Relaxed point defects in Ag2ZnSnSeS3 (Cm)

Each is one defect in a periodic cell, named by the atoms that it adds and removes. Nearby atoms may have rearranged, and its site needn't be the most stable one. Unless it was free, the lattice is the bulk crystal's, which may come from another functional.

One S vacancy (Ag12S17Se6Sn6Zn6, charge +2), loosely relaxed in r2SCAN:
47
Lattice="7.9177 -3.8906 6.1365 -7.9126 3.8906 6.1708 -7.9151 -7.7813 0.0172" pbc="T T T"
S -5.876 -5.879 1.512
S -2.095 -1.973 1.582
Zn -6.505 -7.816 2.546
Zn -1.92 -3.928 2.887
Sn -5.999 -3.913 2.983
Sn -2.151 -0.007 3.028
Sn -2.204 -7.775 3.13
Se -3.894 -4.032 4.417
S -7.986 -3.885 4.37
S -0.088 -3.892 4.357
Se 4.012 -3.74 4.398
S -4.119 0.002 4.442
Se -0.018 -0.041 4.448
Se -0.003 -7.747 4.511
Se -11.827 -3.891 4.513
Se -7.934 0.022 4.581
Ag 3.915 -5.868 6.034
Ag 0.011 -9.807 6.144
Ag -7.922 -5.698 6.098
Ag -0.152 -2.127 6.149
Ag -4.002 -1.93 6.104
Ag 0.053 -5.712 6.169
Ag -7.872 -2.091 6.168
Ag -11.721 -1.778 6.181
Ag -3.814 1.843 6.214
Ag -8.023 2.135 6.232
Ag -4.009 -5.47 6.511
Ag 3.85 -2.31 6.497
S -5.921 1.926 7.633
S -1.973 -9.694 7.74
S 1.995 -5.79 7.747
S -9.805 -1.955 7.733
S -2.072 -1.902 7.748
S -1.934 -5.854 7.752
S -9.789 -5.825 7.752
S -6.068 -5.822 7.774
S -5.941 -2.008 7.755
S 1.796 -2.013 7.775
Zn -1.984 -7.779 9.121
Zn -1.906 0.047 9.07
Sn -6.001 -7.811 9.218
Zn -5.996 -3.908 9.165
Sn -2.049 -3.872 9.198
Zn 1.912 -3.917 9.177
Sn -6.011 0 9.155
S -4.091 -3.891 10.54
S -0.097 0.004 10.553

One S vacancy (Ag12S17Se6Sn6Zn6, charge -2), loosely relaxed in r2SCAN:
47
Lattice="7.9177 -3.8906 6.1365 -7.9126 3.8906 6.1708 -7.9151 -7.7813 0.0172" pbc="T T T"
S -6.022 -5.865 1.441
S -2.172 -1.943 1.616
Zn -5.973 -7.786 2.715
Zn -2.011 -3.887 2.863
Sn -6.026 -3.96 2.987
Zn -5.942 -0.064 3.093
Sn -2.467 -7.825 3.152
Sn -1.764 0.064 3.176
S -8.056 -4.093 4.327
S -0.126 -3.695 4.35
S -4.037 -0.103 4.366
Se -0.111 -7.719 4.457
Se -3.963 -4.089 4.488
Se 3.959 -3.696 4.455
Se -7.976 -0.13 4.531
Se -11.81 -3.875 4.607
Se -6.164 -7.779 5.036
Ag -4.13 -9.178 6.026
Ag -0.139 -5.627 6.046
Ag -0.255 -9.767 6.134
Ag -4.133 -6.286 6.087
Ag -7.856 -5.909 6.14
Ag 3.806 -5.811 6.131
Ag -7.991 -2.317 6.147
Ag -4.036 -1.893 6.11
Ag 0.034 -1.857 6.132
Ag -3.881 1.678 6.128
Ag -11.804 -1.684 6.175
Ag -8.17 1.974 6.177
S -2.259 -9.661 7.643
S -6.003 1.963 7.594
S -9.828 -5.899 7.697
S -2.108 -5.865 7.682
S -2.015 -1.907 7.704
S 1.825 -5.827 7.76
S -5.995 -1.954 7.776
S -9.881 -1.938 7.767
S 1.896 -2.017 7.942
S -5.967 -5.782 7.966
Zn -2.062 -7.827 9.028
Sn -2.081 -3.894 9.128
Zn -1.965 0.038 9.069
Sn -6.027 0.067 9.149
Zn -6.045 -3.831 9.243
Sn -6.018 -7.795 9.325
S -4.067 -3.769 10.532
S -0.164 -0.027 10.612

One S vacancy (Ag12S17Se6Sn6Zn6, charge +1, atomic moments summing to 0.7 μB), relaxed in r2SCAN:
47
Lattice="7.9177 -3.8906 6.1365 -7.9126 3.8906 6.1708 -7.9151 -7.7813 0.0172" pbc="T T T"
S -5.888 -5.865 1.501
S -2.087 -1.978 1.587
Zn -6.465 -7.793 2.564
Zn -1.925 -3.949 2.881
Sn -5.999 -3.91 2.979
Sn -2.123 -0.018 3.033
Sn -2.337 -7.78 3.192
S -0.086 -3.886 4.347
Se -3.899 -4.043 4.419
S -7.983 -3.883 4.361
Se 4.022 -3.734 4.393
S -4.103 -0.009 4.426
Se -0.035 -7.752 4.481
Se -11.827 -3.894 4.514
Se 0.007 -0.032 4.454
Se -7.915 0.007 4.582
Ag 3.91 -5.853 6.026
Ag 0.001 -9.804 6.106
Ag -7.953 -5.679 6.105
Ag 0.061 -5.728 6.133
Ag -0.162 -2.133 6.143
Ag -4.006 -1.943 6.083
Ag -7.883 -2.118 6.188
Ag -11.712 -1.778 6.174
Ag -3.803 1.819 6.192
Ag -8.012 2.124 6.232
Ag -4.004 -5.463 6.533
Ag 3.861 -2.316 6.503
S -5.911 1.945 7.646
S 1.996 -5.788 7.749
S -1.954 -9.703 7.752
S -9.813 -5.821 7.768
S -6.071 -5.81 7.785
S -1.913 -5.848 7.759
S -9.823 -1.968 7.756
S -5.929 -1.992 7.765
S 1.8 -2 7.772
S -2.074 -1.915 7.754
Zn -1.895 0.051 9.043
Zn -1.982 -7.775 9.119
Sn -5.999 -7.797 9.212
Zn -6.017 -3.888 9.183
Sn -2.037 -3.873 9.21
Zn 1.917 -3.908 9.169
Sn -6.006 0.009 9.155
S -4.081 -3.883 10.538
S -0.095 -0.015 10.545

One Se vacancy (Ag12S18Se5Sn6Zn6, charge +2), relaxed in r2SCAN:
47
Lattice="7.9177 -3.8906 6.1365 -7.9126 3.8906 6.1708 -7.9151 -7.7813 0.0172" pbc="T T T"
S -6.043 -5.849 1.516
S -2.152 -1.937 1.601
Zn -5.409 -7.755 2.596
Zn -2.031 -3.859 2.912
Sn -5.981 -3.901 3.018
Sn -1.892 0.006 3.184
S -3.963 -7.755 4.341
S -8.036 -4.06 4.319
S -0.118 -3.739 4.322
S -4.068 -0.032 4.409
Se 0.113 -7.803 4.537
Se -11.854 -3.886 4.541
Se -3.933 -3.896 4.506
Se 3.977 -3.901 4.469
Se -7.852 0.008 4.515
Ag -4.076 -9.599 6.108
Ag -0.067 -5.605 6.08
Ag -7.986 -2.185 6.05
Ag -0.248 -9.918 6.226
Ag -3.964 -5.958 6.176
Ag 3.828 -5.985 6.165
Ag -11.884 -1.798 6.224
Ag -4.093 -1.781 6.195
Ag -4.108 1.751 6.151
Ag -8.161 2.074 6.19
Ag -7.97 -5.319 6.405
Ag -0.067 -2.47 6.4
S -2.187 -9.74 7.748
S -9.985 -5.876 7.736
S -1.977 -5.882 7.732
S -5.931 -5.793 7.744
S 1.889 -5.791 7.733
S -6.048 -1.976 7.75
S 1.962 -1.955 7.733
S -9.871 -1.915 7.741
S -2.076 -1.924 7.729
S -6.085 2.003 7.701
Zn -2.05 -7.829 9.072
Zn -5.879 -3.879 9.137
Zn 2.023 -3.874 9.121
Zn -1.969 -0.006 9.111
Sn -6.003 -7.755 9.21
Sn -9.824 -3.89 9.18
Sn -2.026 -3.912 9.178
Sn -5.992 0.018 9.155
S -0.114 0.006 10.531
S -4.017 -3.895 10.562

One Se vacancy (Ag12S18Se5Sn6Zn6, charge +1, atomic moments summing to 0.8 μB), relaxed in r2SCAN:
47
Lattice="7.9177 -3.8906 6.1365 -7.9126 3.8906 6.1708 -7.9151 -7.7813 0.0172" pbc="T T T"
S -6.047 -5.855 1.522
S -2.143 -1.924 1.613
Zn -5.437 -7.76 2.608
Zn -2.026 -3.837 2.901
Sn -5.978 -3.901 3.016
Sn -1.796 0.002 3.241
S -3.984 -7.761 4.344
S -8.031 -4.071 4.316
S -0.111 -3.728 4.313
S -4.043 -0.025 4.385
Se 0.094 -7.795 4.535
Se -11.845 -3.876 4.529
Se -3.93 -3.899 4.501
Se 3.977 -3.901 4.468
Se -7.865 0.005 4.519
Ag -7.994 -2.198 6.035
Ag -4.051 -9.598 6.118
Ag -0.076 -5.587 6.059
Ag -4.098 1.752 6.126
Ag -0.251 -9.922 6.205
Ag -3.956 -5.962 6.171
Ag 3.829 -5.982 6.173
Ag -11.888 -1.796 6.22
Ag -4.117 -1.765 6.166
Ag -8.168 2.098 6.183
Ag -7.966 -5.302 6.419
Ag -0.077 -2.483 6.41
S -9.995 -5.87 7.745
S -1.978 -5.874 7.741
S 1.87 -5.8 7.741
S 1.958 -1.969 7.741
S -9.878 -1.913 7.75
S -2.099 -1.927 7.734
S -6.076 1.999 7.7
S -2.161 -9.753 7.764
S -5.932 -5.803 7.752
S -6.059 -1.977 7.756
Zn -2.039 -7.839 9.049
Zn -5.891 -3.882 9.139
Zn 2.039 -3.891 9.139
Zn -1.971 -0.011 9.107
Sn -5.998 -7.773 9.202
Sn -9.844 -3.885 9.181
Sn -2.034 -3.908 9.186
Sn -5.987 0.018 9.153
S -0.11 0.006 10.519
S -4.032 -3.891 10.56

One Ag vacancy (Ag11S18Se6Sn6Zn6, charge -1), loosely relaxed in r2SCAN:
47
Lattice="7.9177 -3.8906 6.1365 -7.9126 3.8906 6.1708 -7.9151 -7.7813 0.0172" pbc="T T T"
S -6.137 -5.854 1.554
S -2.014 -1.961 1.59
Zn -5.943 -7.71 2.955
Sn -6.002 -3.931 2.997
Zn -1.983 -3.874 2.966
Sn -2.021 0.059 2.977
S -4.044 -7.804 4.351
S -8.004 -3.869 4.392
S -0.087 -3.92 4.371
S -4.044 0.005 4.357
Se -11.855 -3.858 4.502
Se -3.933 -3.888 4.503
Se 4.003 -3.877 4.477
Se -7.897 0.02 4.511
Se 0.024 -0.013 4.505
Se 0.017 -7.991 4.552
Ag -3.991 -6.019 6.148
Ag 3.898 -5.985 6.146
Ag -0.041 -5.837 6.061
Ag -4.061 1.823 6.141
Ag -7.99 2.189 6.1
Ag -3.899 -9.565 6.213
Ag -7.976 -5.681 6.174
Ag -7.984 -2.087 6.186
Ag -0.06 -2.105 6.16
Ag -12.041 -1.781 6.239
Ag -4.038 -1.784 6.159
S -1.878 -9.684 7.695
S -9.971 -5.864 7.736
S -1.993 -5.883 7.732
S -5.961 -5.802 7.736
S 1.919 -5.81 7.738
S 1.959 -1.979 7.716
S -2.035 -1.914 7.743
S -5.992 -1.979 7.777
S -9.966 -1.907 7.762
S -6.021 2.004 7.751
Zn -1.984 -7.829 9.1
Zn 1.973 -3.891 9.104
Zn -1.916 0.008 9.127
Sn -6.036 -7.783 9.178
Sn -9.909 -3.894 9.196
Zn -5.996 -3.904 9.17
Sn -2.044 -3.907 9.154
Sn -5.986 0.024 9.175
S -4.051 -3.901 10.526
S -7.997 -7.642 10.562

One Zn vacancy (Ag12S18Se6Sn6Zn5, charge -2), relaxed in r2SCAN:
47
Lattice="7.9177 -3.8906 6.1365 -7.9126 3.8906 6.1708 -7.9151 -7.7813 0.0172" pbc="T T T"
S -5.986 -5.86 1.63
S -2.047 -1.969 1.6
Sn -5.999 -3.909 2.944
Zn -1.986 -3.884 2.968
Sn -2.089 -7.771 3.087
Sn -1.991 -0.009 3.083
S -4.102 -7.785 4.32
Se -7.793 -7.772 4.405
S -7.996 -3.87 4.372
S -0.084 -3.904 4.354
S -4.072 0.026 4.373
Se 0.06 -7.809 4.495
Se -11.847 -3.894 4.543
Se -3.95 -3.878 4.491
Se 3.957 -3.899 4.475
Se -7.895 0.014 4.519
Ag -3.997 -9.488 6.126
Ag -3.994 -6.073 6.11
Ag 3.893 -5.977 6.142
Ag -8.011 -5.794 6.105
Ag -0.062 -5.704 6.136
Ag -0.104 -1.97 6.073
Ag -4.019 -1.781 6.146
Ag -0.026 -9.869 6.22
Ag -7.987 -2.107 6.19
Ag -12.007 -1.767 6.224
Ag -4.049 1.749 6.233
Ag -7.905 2.092 6.232
S -2.035 -5.876 7.74
S -5.976 -5.823 7.736
S 1.922 -5.741 7.734
S 1.912 -1.961 7.716
S -2.019 -1.901 7.747
S -2.064 -9.715 7.765
S -9.907 -5.848 7.787
S -5.974 -2.035 7.751
S -9.942 -1.918 7.779
S -5.972 1.969 7.786
Zn -1.977 -7.804 9.131
Zn -5.931 -3.925 9.125
Zn 1.977 -3.857 9.109
Sn -6.002 0.02 9.103
Zn -1.992 0.023 9.143
Sn -5.991 -7.785 9.183
Sn -2.025 -3.892 9.154
S -4.03 -3.905 10.521
S -0.088 -0.003 10.541

One Zn vacancy (Ag12S18Se6Sn6Zn5, charge -1, atomic moments summing to 0.8 μB), relaxed in r2SCAN:
47
Lattice="7.9177 -3.8906 6.1365 -7.9126 3.8906 6.1708 -7.9151 -7.7813 0.0172" pbc="T T T"
S -5.984 -5.875 1.63
S -2.039 -1.972 1.593
Sn -6.002 -3.907 2.952
Zn -1.983 -3.884 2.973
Sn -2.097 -7.778 3.085
Sn -1.989 -0.009 3.085
S -4.111 -7.777 4.324
Se -7.781 -7.773 4.395
S -7.998 -3.88 4.377
S -0.086 -3.895 4.362
S -4.068 0.02 4.376
Se 0.051 -7.804 4.485
Se -11.848 -3.893 4.539
Se -3.949 -3.888 4.489
Se 3.957 -3.887 4.477
Se -7.892 0.009 4.515
Ag -3.971 -9.47 6.133
Ag -4.011 -6.072 6.125
Ag 3.897 -5.97 6.144
Ag -8.019 -5.816 6.115
Ag -0.052 -5.705 6.14
Ag -0.1 -1.955 6.084
Ag -0.007 -9.85 6.222
Ag -7.993 -2.11 6.19
Ag -11.997 -1.771 6.239
Ag -4.026 -1.795 6.152
Ag -4.062 1.755 6.235
Ag -7.907 2.084 6.241
S -2.033 -5.877 7.73
S -5.989 -5.819 7.732
S 1.928 -5.746 7.728
S -5.983 -2.032 7.747
S 1.926 -1.961 7.706
S -2.022 -1.901 7.735
S -2.044 -9.715 7.752
S -9.928 -5.854 7.77
S -9.947 -1.918 7.771
S -5.973 1.981 7.785
Zn -1.976 -7.798 9.127
Zn -5.928 -3.922 9.125
Sn -2.028 -3.892 9.149
Zn 1.981 -3.858 9.105
Sn -6.007 0.018 9.11
Zn -1.995 0.016 9.142
Sn -5.997 -7.786 9.181
S -4.03 -3.905 10.526
S -0.093 -0.004 10.547

One Sn vacancy (Ag12S18Se6Sn5Zn6, charge -4), relaxed in r2SCAN:
47
Lattice="7.9177 -3.8906 6.1365 -7.9126 3.8906 6.1708 -7.9151 -7.7813 0.0172" pbc="T T T"
S -6.015 -5.881 1.601
S -2.054 -1.948 1.612
Zn -1.94 -3.978 2.888
Sn -5.978 -3.932 3.044
Sn -2.034 0.053 2.991
Zn -5.768 -7.788 3.059
S -3.905 -7.784 4.25
Se -0.205 -7.775 4.25
S -4.075 0.017 4.339
S -7.995 -3.894 4.417
S -0.074 -3.879 4.402
Se -7.872 -7.739 4.458
Se -3.918 -3.898 4.528
Se 3.99 -3.885 4.513
Se -7.885 -0.056 4.505
Se -11.85 -3.899 4.576
Ag 0 -5.995 6.042
Ag 0.009 -9.554 6.053
Ag -4.127 -9.351 6.095
Ag -4.136 -6.235 6.105
Ag 3.881 -6.008 6.118
Ag -0.077 -2.023 6.13
Ag -4.021 -1.786 6.148
Ag -7.986 2.046 6.178
Ag -8.098 -5.726 6.269
Ag -8.105 -2.118 6.291
Ag -11.791 -1.664 6.276
Ag -3.859 1.673 6.255
S -2.05 -9.66 7.702
S -2.022 -5.902 7.704
S 1.915 -5.824 7.747
S -9.949 -5.862 7.845
S -5.958 -5.79 7.787
S -5.952 -1.961 7.77
S 1.915 -1.969 7.766
S -9.961 -1.931 7.847
S -2.017 -1.947 7.772
S -5.997 1.969 7.753
Zn -1.986 -7.783 9.135
Sn -2.048 -3.947 9.148
Zn 1.954 -3.902 9.101
Zn -1.954 0.083 9.055
Sn -5.997 -7.748 9.217
Sn -5.985 0.009 9.195
Zn -6.099 -3.876 9.262
S -4.068 -3.916 10.488
S -0.082 -0.013 10.571

One Sn vacancy (Ag12S18Se6Sn5Zn6, charge -3, atomic moments summing to 0.8 μB), loosely relaxed in r2SCAN:
47
Lattice="7.9177 -3.8906 6.1365 -7.9126 3.8906 6.1708 -7.9151 -7.7813 0.0172" pbc="T T T"
S -5.968 -5.868 1.581
S -2.039 -1.959 1.609
Zn -1.944 -3.979 2.899
Zn -5.775 -7.77 3.049
Sn -5.972 -3.918 3.043
Sn -2.028 0.037 2.994
S -3.891 -7.804 4.236
Se -0.203 -7.789 4.255
S -4.065 0.011 4.348
S -7.992 -3.892 4.41
S -0.078 -3.891 4.404
Se -7.864 -7.738 4.47
Se -3.915 -3.923 4.536
Se 3.984 -3.86 4.51
Se -7.897 -0.049 4.507
Se -11.85 -3.899 4.565
Ag 0.022 -9.556 6.08
Ag -4.097 -9.355 6.102
Ag -4.181 -6.266 6.087
Ag 0 -6.001 6.053
Ag 3.896 -5.992 6.119
Ag -0.081 -2.036 6.132
Ag -4.026 -1.798 6.151
Ag -7.966 2.066 6.173
Ag -8.127 -5.718 6.266
Ag -8.138 -2.121 6.295
Ag -11.744 -1.685 6.274
Ag -3.863 1.682 6.264
S -2.036 -9.671 7.709
S -2.044 -5.899 7.692
S 1.919 -5.819 7.742
S -5.983 -5.787 7.767
S -5.982 -1.957 7.754
S 1.917 -1.966 7.761
S -2.026 -1.94 7.77
S -5.982 1.981 7.751
S -9.952 -5.84 7.859
S -9.961 -1.972 7.898
Zn -1.986 -7.778 9.128
Sn -2.057 -3.944 9.141
Zn 1.957 -3.898 9.106
Zn -1.957 0.085 9.057
Sn -6.001 -7.75 9.211
Zn -6.094 -3.868 9.242
Sn -5.996 0.013 9.192
S -4.074 -3.908 10.498
S -0.088 0.01 10.568

One interstitial S atom (Ag12S19Se6Sn6Zn6, charge -2), loosely relaxed in r2SCAN:
49
Lattice="7.9177 -3.8906 6.1365 -7.9126 3.8906 6.1708 -7.9151 -7.7813 0.0172" pbc="T T T"
S -4.313 -3.868 0.827
S -2.07 -1.657 1.636
S -6.311 -6.256 1.891
Zn -2.534 -3.878 2.473
Sn -5.844 -3.907 2.751
Sn -1.914 0.149 3.187
Zn -5.906 -8.002 3.275
Zn -5.938 0.233 3.33
S -0.186 -3.922 4.074
Se 4.028 -4.049 4.317
S -7.903 -3.871 4.255
Se -11.766 -3.768 4.403
S -3.897 -7.924 4.516
Se 0.297 -7.841 4.544
Se -3.938 -3.91 4.503
S -3.95 0.142 4.561
Se -8.018 0.184 4.668
Se 0.056 -0.122 4.787
Ag 0.286 -5.517 5.942
Ag -8.05 -2.107 6.028
Ag -8.075 -5.562 6.058
Ag 0.248 -2.501 6.089
Ag 3.889 -2.124 6.146
Ag -0.112 -9.925 6.177
Ag -3.95 -5.989 6.165
Ag -3.904 -1.829 6.159
Ag -11.841 -5.695 6.254
Ag -7.963 2.271 6.355
Ag 3.494 -5.257 6.517
Ag -12.181 -2.478 6.575
S -1.851 -5.878 7.528
S -6.015 -5.797 7.599
S -5.994 -2.016 7.569
S -1.813 -1.926 7.563
S -2.059 -9.623 7.805
S -9.857 -5.911 7.834
S -9.876 -2.179 7.783
S 2.003 -1.948 7.84
S -5.912 1.947 7.808
S 1.558 -5.432 8.105
Zn -1.838 -7.648 9.031
Zn -5.767 -3.902 8.959
Sn -1.926 -3.911 8.987
Zn -1.853 -0.126 9.027
Sn -5.947 -7.67 9.129
Sn -6.013 -0.118 9.078
Sn -9.762 -3.99 9.338
S -3.902 -3.916 10.221
S -0.032 0 10.485

One interstitial S atom (Ag12S19Se6Sn6Zn6, charge -1, atomic moments summing to 0.8 μB), loosely relaxed in r2SCAN:
49
Lattice="7.9177 -3.8906 6.1365 -7.9126 3.8906 6.1708 -7.9151 -7.7813 0.0172" pbc="T T T"
S -3.95 -3.915 1.132
S -1.923 -1.691 1.624
S -6.176 -6.141 1.707
Sn -5.793 -3.891 2.817
Zn -2.227 -3.877 2.814
Zn -5.948 -7.909 3.129
Sn -1.944 0.167 3.099
S -7.864 -3.878 4.245
S -0.193 -3.888 4.185
S -3.964 -7.814 4.402
Se 3.982 -3.838 4.434
S -4.012 0.051 4.395
Se -11.801 -3.931 4.465
Se 0.186 -7.842 4.556
Se -3.945 -3.888 4.635
Se -7.957 0.055 4.571
Se -7.857 -7.791 4.69
Ag -0.032 -5.59 6.015
Ag -8.025 -5.538 6.112
Ag 0.031 -2.281 6.098
Ag -7.964 -2.175 6.065
Ag -0.133 -9.937 6.178
Ag -4.049 -9.542 6.208
Ag -4.02 -6.021 6.192
Ag 3.795 -5.679 6.162
Ag -3.976 -1.741 6.175
Ag -3.96 1.783 6.214
Ag -7.894 2.142 6.234
Ag -12.012 -2.215 6.31
S -1.97 -5.862 7.659
S -6.02 -5.794 7.694
S -5.988 -1.981 7.67
S -1.939 -1.915 7.662
S -2.056 -9.571 7.781
S -9.882 -5.974 7.795
S 1.746 -5.551 7.804
S -9.776 -2.188 7.8
S 1.925 -1.936 7.774
S -5.922 1.945 7.797
Zn -5.866 -3.884 9.04
Zn -1.863 -7.668 9.11
Sn -2.004 -3.889 9.077
Sn -6.025 -0.064 9.138
Zn -1.927 -0.106 9.105
Sn -5.987 -7.719 9.161
Zn 1.94 -3.774 9.233
Sn -9.816 -4.047 9.274
S -4 -3.879 10.354
S -0.068 -0.023 10.515

One interstitial Se atom (Ag12S18Se7Sn6Zn6, charge -2), loosely relaxed in r2SCAN:
49
Lattice="7.9177 -3.8906 6.1365 -7.9126 3.8906 6.1708 -7.9151 -7.7813 0.0172" pbc="T T T"
S -5.888 -5.826 1.541
S -1.937 -1.959 1.551
Sn -1.933 0.106 2.849
Sn -5.989 -3.826 2.922
Zn -5.87 -7.691 2.976
Zn -1.942 -3.775 3.02
Sn -2.035 -7.748 3.086
Sn 1.979 -4.174 3.324
S -8.053 -3.95 4.167
S -3.929 0.137 4.212
S -4.033 -7.63 4.442
Se -3.95 -3.842 4.408
Se 0.052 -7.682 4.527
Se -7.855 -7.557 4.468
Se -7.881 -0.117 4.536
Se -11.734 -4.015 4.553
S -0.343 -3.693 4.597
Se 4.306 -3.627 4.725
Ag -3.338 -1.733 5.844
Ag -8.515 -2.356 6.026
Ag 0.072 -9.818 6.098
Ag 4.003 -5.827 6.054
Ag -11.819 -1.854 6.076
Ag -0.27 -1.763 6.142
Ag -4.121 -5.806 6.203
Ag -0.1 -5.564 6.197
Ag -7.941 -5.508 6.24
Ag -4.216 -9.37 6.267
Ag -4.163 1.7 6.313
Ag -7.706 1.941 6.282
Se -5.817 -0.923 6.845
S -6.122 -3.119 7.068
S -1.987 -9.599 7.567
S 1.977 -5.755 7.629
S -2.109 -5.786 7.732
S -9.9 -5.804 7.807
S 1.792 -2.056 7.752
S -5.999 -6.036 7.871
S -9.982 -1.85 7.871
S -2.066 -1.744 7.927
S -5.929 1.987 8.067
Zn -2.024 -7.759 8.983
Zn 1.999 -3.953 9.124
Zn -5.93 -3.989 9.157
Sn -2.027 -3.824 9.187
Sn -5.935 -7.958 9.282
Zn -1.88 0.157 9.298
S -4.058 -3.842 10.545
S 0.034 -0.093 10.662

One interstitial Se atom (Ag12S18Se7Sn6Zn6, charge -1, atomic moments summing to 0.7 μB), loosely relaxed in r2SCAN:
49
Lattice="7.9177 -3.8906 6.1365 -7.9126 3.8906 6.1708 -7.9151 -7.7813 0.0172" pbc="T T T"
S -5.879 -5.73 1.566
S -1.965 -1.96 1.569
Sn -1.937 0.092 2.905
Zn -5.876 -7.513 3.043
Sn -5.968 -3.787 3.017
Zn -1.972 -3.82 2.973
Sn -2.019 -7.749 3.098
Sn 1.951 -3.563 3.163
S -8.073 -4.003 4.198
S -3.947 0.114 4.26
S -0.186 -3.829 4.438
S -4.029 -7.722 4.458
Se 0.08 -7.708 4.537
Se -7.858 -7.621 4.522
Se -11.775 -3.967 4.502
Se -3.887 -3.878 4.488
Se 4.113 -3.802 4.616
Se -7.854 -0.117 4.567
Ag -3.333 -1.739 5.872
Ag -8.491 -2.364 6.008
Ag 3.966 -5.942 6.149
Ag -0.229 -1.939 6.089
Ag -11.841 -1.843 6.076
Ag 0.077 -9.81 6.154
Ag -4.078 -5.911 6.206
Ag -0.064 -5.608 6.207
Ag -4.062 1.763 6.243
Ag -7.876 2.002 6.178
Ag -4.152 -9.522 6.254
Ag -7.947 -5.526 6.275
Se -5.724 -0.876 7.07
S -6.185 -3.039 7.173
S -2.001 -9.65 7.579
S -2.057 -5.807 7.721
S 1.971 -5.74 7.693
S 1.806 -2.064 7.739
S -5.983 -6.019 7.837
S -9.93 -5.821 7.823
S -10.004 -1.887 7.847
S -5.96 2.319 7.827
S -1.977 -1.828 7.902
Zn -2.024 -7.781 8.977
Zn 1.997 -3.922 9.139
Zn -5.903 -4.069 9.181
Sn -1.997 -3.878 9.211
Zn -1.928 0.098 9.237
Sn -5.996 -7.948 9.259
S -4.047 -3.849 10.544
S -0.06 -0.013 10.629

One interstitial Zn atom (Ag12S18Se6Sn6Zn7, charge +1, atomic moments summing to 0.7 μB), relaxed in r2SCAN:
49
Lattice="7.9177 -3.8906 6.1365 -7.9126 3.8906 6.1708 -7.9151 -7.7813 0.0172" pbc="T T T"
S -5.899 -5.777 1.607
S -2.077 -1.965 1.589
Zn -5.992 -7.685 2.948
Sn -5.999 -3.83 3.045
Zn -2.124 -3.747 3.047
Sn -2.057 0.008 3.028
S -0.081 -3.851 4.274
S -4.145 -7.806 4.411
Se -0.026 -7.848 4.43
S -7.992 -3.937 4.407
S -4.074 -0.008 4.38
Se -11.755 -3.897 4.532
Se 0.015 -0.058 4.5
Se -3.977 -3.919 4.584
Se -7.891 0.054 4.566
Se 4.297 -3.868 4.66
Ag -0.067 -5.603 6.131
Ag -7.963 -2.094 6.095
Ag -11.948 -1.81 6.134
Ag -3.958 -1.787 6.149
Ag -4.02 1.773 6.141
Ag -4.015 -9.563 6.23
Ag -3.919 -6.054 6.202
Ag 3.82 -5.98 6.159
Ag -7.943 -5.737 6.16
Ag -0.077 -2.074 6.22
Ag -8.052 2.204 6.164
Ag -0.001 -10.076 6.311
S -5.989 2.24 7.6
S -9.932 -5.982 7.703
S -5.944 -5.897 7.704
S 1.894 -5.767 7.745
S -1.995 -9.681 7.771
S -1.972 -5.878 7.768
S -6.005 -2.057 7.812
S 1.933 -2.011 7.751
S -2.055 -1.938 7.769
S -9.911 -1.99 7.892
Zn -1.925 -7.782 9.136
Zn -5.796 -4.061 9.073
Zn 1.954 -3.891 9.14
Zn -1.877 -0.053 9.149
Sn -5.665 0.273 9.149
Sn -5.896 -7.824 9.19
Sn -10.116 -4.109 9.194
Sn -2.011 -3.91 9.194
Zn -7.888 -1.915 9.181
S -7.908 -7.702 10.518
S -4.029 -3.883 10.549

One interstitial Sn atom (Ag12S18Se6Sn7Zn6, charge +4), loosely relaxed in r2SCAN:
49
Lattice="7.9177 -3.8906 6.1365 -7.9126 3.8906 6.1708 -7.9151 -7.7813 0.0172" pbc="T T T"
S -5.901 -5.816 1.537
S -2.095 -2.022 1.611
Zn -5.978 -7.664 2.929
Sn -5.998 -3.894 3.002
Sn 1.534 -3.506 3.034
Sn -2.022 -0.028 3.011
Zn -2.156 -3.831 3.057
S -4.085 -7.921 4.323
S -8.021 -3.973 4.324
Se 3.844 -3.656 4.404
S -4.009 0.119 4.395
Se -7.872 -7.683 4.486
Se -11.745 -3.827 4.534
S -0.301 -3.842 4.503
Se 0.016 -7.812 4.592
Se -4.028 -3.911 4.613
Se -7.709 -0.068 4.641
Ag -4.745 -1.732 5.846
Ag -4.037 -6.132 6.056
Ag -8.278 -2.235 6.052
Ag 0.129 -1.938 6.058
Ag -8.163 2.068 6.129
Ag -0.025 -5.681 6.157
Ag 3.857 -5.683 6.212
Ag -7.961 -5.626 6.211
Ag -4.082 1.879 6.182
Ag -0.033 -9.872 6.263
Ag -11.729 -1.941 6.323
Ag -4.141 -9.3 6.366
S -2.029 -6.044 7.636
S -6.096 2.141 7.637
S -2.075 -9.784 7.676
S -5.956 -5.94 7.697
S -9.963 -5.837 7.699
S 1.899 -5.787 7.749
S 1.823 -2.025 7.806
S -1.948 -2.021 7.901
S -9.809 -1.884 7.906
S -6.052 -1.865 7.955
Zn -1.491 0.193 8.976
Zn -1.949 -7.939 9.062
Zn 2.095 -3.937 9.123
Sn -5.904 -7.842 9.239
Zn -6.135 -4.324 9.242
Sn -1.673 -4.271 9.169
Sn -9.932 -3.923 9.229
Sn -3.973 -1.899 9.22
S -3.924 -4.02 10.432
S -7.898 -7.751 10.632
